Relaxed structures from a DFT study of one NO molecule on free-standing pristine hexagonal bilayer SiO2

They can include metastable forms, forms that only their symmetry keeps from distorting, and reference structures, such as a clean host or a free molecule. Many lattices were held, and may come from another functional. Learned potentials proposed many of the starting structures, and made any amorphous part.

A sheet (1 N, 57 O and 28 Si atoms, net moment 1 μB), relaxed in r2SCAN+rVV10:
86
Lattice="13.1536 4.5565 0 -10.5229 9.1131 0 0 0 18" pbc="T T F"
O -1.33 2.304 5.37
O 1.301 2.254 5.375
O 3.931 2.305 5.373
O -5.232 4.557 5.374
O 0.029 4.557 5.375
O 5.29 4.558 5.373
O 10.552 4.557 5.375
O -6.593 6.81 5.375
O -1.331 6.81 5.374
O 3.932 6.811 5.373
O 9.194 6.81 5.374
O -3.962 6.861 5.373
O 1.3 6.861 5.373
O 6.563 6.861 5.374
O -7.863 9.114 5.374
O -2.603 9.113 5.373
O 2.659 9.114 5.374
O -3.961 11.367 5.373
O -1.33 11.417 5.373
O 1.3 11.366 5.375
O 3.93 11.418 5.37
Si 2.631 1.52 5.91
Si -0.001 3.038 5.909
Si 5.262 3.039 5.909
Si -5.263 6.076 5.909
Si -0.001 6.076 5.909
Si 5.262 6.077 5.909
Si 10.524 6.076 5.909
Si -7.894 7.595 5.909
Si -2.632 7.595 5.909
Si 2.63 7.595 5.909
Si 7.893 7.595 5.909
Si -2.631 10.632 5.909
Si 2.631 10.633 5.908
Si -0.001 12.151 5.91
O 2.632 1.52 7.522
O -0.006 3.037 7.522
O 5.262 3.04 7.521
O -5.264 6.076 7.522
O 0 6.077 7.522
O 5.262 6.078 7.521
O 10.528 6.078 7.522
O -7.899 7.593 7.521
O -2.633 7.594 7.522
O 2.63 7.594 7.521
O 7.894 7.595 7.522
O -2.632 10.632 7.521
O 2.637 10.635 7.521
O -0.003 12.151 7.522
Si 2.633 1.522 9.135
Si 0 3.038 9.134
Si 5.262 3.04 9.134
Si -5.264 6.075 9.134
Si -0.002 6.077 9.134
Si 5.263 6.076 9.134
Si 10.525 6.074 9.134
Si -7.895 7.597 9.134
Si -2.633 7.594 9.134
Si 2.632 7.594 9.134
Si 7.894 7.595 9.134
Si -2.633 10.631 9.134
Si 2.63 10.633 9.134
Si -0.003 12.149 9.135
O -1.306 2.263 9.675
O 1.328 2.3 9.666
O 3.953 2.273 9.671
O 6.581 2.287 9.67
O -0.017 4.558 9.669
O 5.254 4.558 9.67
O 10.504 4.555 9.668
O -6.579 6.838 9.669
O -3.945 6.828 9.67
O -1.312 6.845 9.67
O 1.319 6.828 9.67
O 3.951 6.842 9.67
O 6.584 6.827 9.67
O 9.217 6.847 9.67
O -7.89 9.116 9.668
O -2.644 9.113 9.67
O 2.63 9.114 9.669
O 7.882 9.113 9.671
O -1.314 11.382 9.671
O 1.311 11.386 9.666
O 3.943 11.395 9.676
N -10.51 9.113 11.473
O 2.667 13.626 12.631

A sheet (1 N, 57 O and 28 Si atoms, net moment 1 μB), relaxed in r2SCAN+rVV10:
86
Lattice="13.1536 4.5565 0 -10.5229 9.1131 0 0 0 18" pbc="T T F"
O 1.291 2.235 5.436
O -1.339 2.319 5.434
O 3.921 2.32 5.436
O -5.212 4.556 5.435
O 0.049 4.556 5.436
O 5.311 4.556 5.435
O 10.572 4.555 5.435
O -6.603 6.791 5.436
O -1.341 6.791 5.436
O 3.922 6.792 5.436
O 9.184 6.792 5.436
O -3.972 6.876 5.436
O 1.291 6.876 5.435
O 6.553 6.876 5.435
O -7.843 9.112 5.436
O -2.582 9.112 5.435
O 2.68 9.112 5.436
O -3.971 11.348 5.435
O 1.29 11.347 5.437
O -1.341 11.433 5.436
O 3.92 11.434 5.434
Si 2.631 1.518 5.971
Si 0 3.037 5.97
Si 5.261 3.037 5.97
Si -5.263 6.074 5.97
Si 0 6.075 5.97
Si 5.262 6.075 5.97
Si 10.524 6.074 5.969
Si -7.894 7.593 5.97
Si -2.632 7.593 5.97
Si 2.631 7.593 5.97
Si 7.893 7.593 5.97
Si -2.632 10.63 5.97
Si 2.63 10.631 5.97
Si -0.001 12.15 5.971
O 2.63 1.518 7.584
O -0.002 3.035 7.583
O 5.262 3.037 7.583
O -5.262 6.074 7.583
O 0 6.075 7.583
O 5.263 6.075 7.583
O 10.526 6.073 7.582
O -7.896 7.592 7.583
O -2.631 7.593 7.583
O 2.631 7.592 7.583
O 7.893 7.593 7.582
O -2.632 10.63 7.583
O 2.633 10.632 7.583
O -0.001 12.151 7.583
Si 2.632 1.519 9.196
Si 0.001 3.037 9.195
Si 5.262 3.038 9.195
Si -5.263 6.074 9.195
Si 0 6.075 9.196
Si 5.263 6.075 9.195
Si 10.525 6.073 9.194
Si -7.894 7.594 9.195
Si -2.632 7.593 9.196
Si 2.632 7.592 9.196
Si 7.894 7.593 9.195
Si -2.633 10.63 9.196
Si 2.63 10.63 9.196
Si -0.002 12.148 9.196
O -1.314 2.275 9.734
O 1.317 2.28 9.731
O 3.946 2.281 9.732
O -5.26 4.555 9.732
O -0.002 4.556 9.731
O 5.264 4.556 9.731
O 10.523 4.554 9.732
O -6.581 6.829 9.731
O -3.948 6.834 9.731
O -1.316 6.834 9.732
O 1.316 6.834 9.732
O 3.947 6.832 9.731
O 6.579 6.834 9.731
O 9.21 6.834 9.73
O -7.883 9.113 9.731
O -2.632 9.112 9.732
O 2.637 9.111 9.732
O -3.948 11.389 9.732
O -1.319 11.393 9.732
O 1.307 11.378 9.729
O 3.941 11.398 9.734
O -0.014 0.011 11.416
N -0.064 0.139 12.566

A sheet (1 N, 57 O and 28 Si atoms, net moment 1 μB), relaxed in r2SCAN+rVV10:
86
Lattice="13.1536 4.5565 0 -10.5229 9.1131 0 0 0 18" pbc="T T F"
O 3.946 2.294 6.846
O 0.001 4.557 6.847
O 10.499 4.554 6.847
O -6.578 6.827 6.846
O 9.207 6.839 6.846
O -7.863 9.116 6.846
O 2.636 9.113 6.848
O -1.317 11.381 6.846
O -1.317 2.275 6.858
O 1.317 2.277 6.857
O -5.259 4.557 6.85
O 5.272 4.561 6.851
O -3.947 6.832 6.85
O -1.316 6.833 6.852
O 1.314 6.838 6.855
O 3.944 6.832 6.852
O 6.575 6.842 6.85
O -2.635 9.109 6.85
O -3.947 11.389 6.851
O 1.312 11.389 6.857
O 3.946 11.399 6.859
Si 2.639 1.521 7.385
Si 0 3.04 7.386
Si 5.265 3.042 7.386
Si -5.262 6.074 7.386
Si 0 6.075 7.388
Si 5.263 6.078 7.387
Si 10.516 6.072 7.385
Si -7.885 7.598 7.385
Si -2.633 7.591 7.387
Si 2.632 7.595 7.388
Si 7.893 7.596 7.386
Si -2.633 10.627 7.386
Si 2.631 10.63 7.386
Si -0.008 12.149 7.386
O 0.004 0.003 8.355
O 2.647 1.523 8.999
O 0 3.045 9
O 5.264 3.042 8.999
O -5.263 6.076 8.999
O 0 6.07 9.001
O 5.262 6.08 9
O 10.508 6.074 8.999
O -7.877 7.596 8.999
O -2.631 7.59 9
O 2.631 7.599 9.001
O 7.893 7.593 8.999
O -2.633 10.628 8.999
O 2.631 10.625 9.001
O -0.016 12.147 8.999
N -10.521 9.11 9.515
Si 2.639 1.52 10.612
Si 0 3.039 10.614
Si 5.264 3.043 10.612
Si -5.263 6.074 10.612
Si -0.001 6.075 10.614
Si 5.264 6.079 10.613
Si 10.516 6.07 10.613
Si -7.886 7.6 10.612
Si -2.633 7.591 10.612
Si 2.631 7.595 10.614
Si 7.894 7.596 10.612
Si -2.633 10.628 10.612
Si 2.631 10.631 10.615
Si -0.008 12.15 10.613
O -1.309 2.26 11.14
O 1.323 2.286 11.142
O 6.581 2.286 11.146
O 5.261 4.561 11.148
O -3.943 6.824 11.148
O -1.312 6.842 11.148
O 1.32 6.827 11.147
O 3.951 6.843 11.148
O 6.582 6.831 11.148
O -2.647 9.109 11.148
O 7.883 9.114 11.148
O 1.318 11.402 11.143
O 3.95 11.392 11.141
O 3.95 2.285 11.15
O -0.012 4.556 11.154
O 10.479 4.554 11.154
O -6.575 6.835 11.151
O 9.215 6.852 11.151
O -7.87 9.116 11.154
O 2.623 9.114 11.154
O -1.31 11.369 11.151

A sheet (1 N, 57 O and 28 Si atoms, net moment 1 μB), relaxed in r2SCAN+rVV10:
86
Lattice="13.1536 4.5565 0 -10.5229 9.1131 0 0 0 18" pbc="T T F"
O 2.455 12.86 5.574
N 0.021 0.038 6.338
O -1.311 2.284 8.126
O 1.329 2.311 8.131
O 3.956 2.274 8.126
O 6.585 2.299 8.126
O -5.27 4.566 8.125
O -0.013 4.569 8.125
O 5.252 4.565 8.126
O 10.52 4.566 8.121
O -3.941 6.838 8.125
O 1.321 6.836 8.125
O 6.583 6.835 8.125
O -6.571 6.855 8.127
O -1.309 6.857 8.126
O 3.953 6.852 8.126
O 9.214 6.851 8.127
O -7.905 9.123 8.122
O -2.639 9.125 8.126
O 2.625 9.121 8.125
O -1.31 11.397 8.127
O 1.317 11.401 8.131
O 3.953 11.389 8.125
Si 2.632 1.529 8.662
Si 5.263 3.047 8.662
Si 0.001 3.05 8.661
Si -5.26 6.086 8.661
Si 0 6.087 8.661
Si 5.263 6.084 8.661
Si 10.526 6.085 8.662
Si -7.892 7.605 8.663
Si -2.63 7.606 8.662
Si 2.632 7.603 8.661
Si 7.894 7.604 8.661
Si -2.629 10.644 8.662
Si 2.632 10.639 8.662
Si 0.002 12.161 8.663
O 2.634 1.522 10.274
O -0.002 3.049 10.274
O 5.263 3.047 10.274
O -5.261 6.084 10.274
O 0 6.086 10.274
O 5.264 6.084 10.274
O 10.524 6.08 10.275
O -7.893 7.607 10.275
O -2.631 7.605 10.274
O 2.632 7.602 10.274
O 7.893 7.604 10.274
O -2.628 10.642 10.275
O 2.635 10.64 10.275
O 0 12.166 10.276
Si 2.632 1.528 11.887
Si 0.001 3.048 11.886
Si 5.263 3.047 11.887
Si -5.261 6.085 11.887
Si 0 6.085 11.887
Si 5.263 6.084 11.887
Si 10.525 6.084 11.888
Si -7.892 7.605 11.888
Si -2.63 7.605 11.887
Si 2.632 7.603 11.887
Si 7.894 7.604 11.887
Si -2.629 10.642 11.887
Si 2.632 10.64 11.887
Si 0.001 12.162 11.888
O -1.331 2.318 12.422
O 1.299 2.258 12.42
O 3.93 2.319 12.422
O -5.224 4.566 12.422
O 0.036 4.567 12.423
O 5.3 4.566 12.423
O 10.561 4.566 12.426
O -6.595 6.812 12.421
O -1.334 6.813 12.422
O 3.929 6.811 12.422
O 9.191 6.813 12.421
O -3.965 6.878 12.422
O 1.297 6.876 12.422
O 6.56 6.876 12.422
O -7.855 9.123 12.425
O -2.593 9.123 12.423
O 2.669 9.122 12.423
O -3.963 11.369 12.422
O -1.332 11.433 12.423
O 1.298 11.368 12.421
O 3.928 11.433 12.423
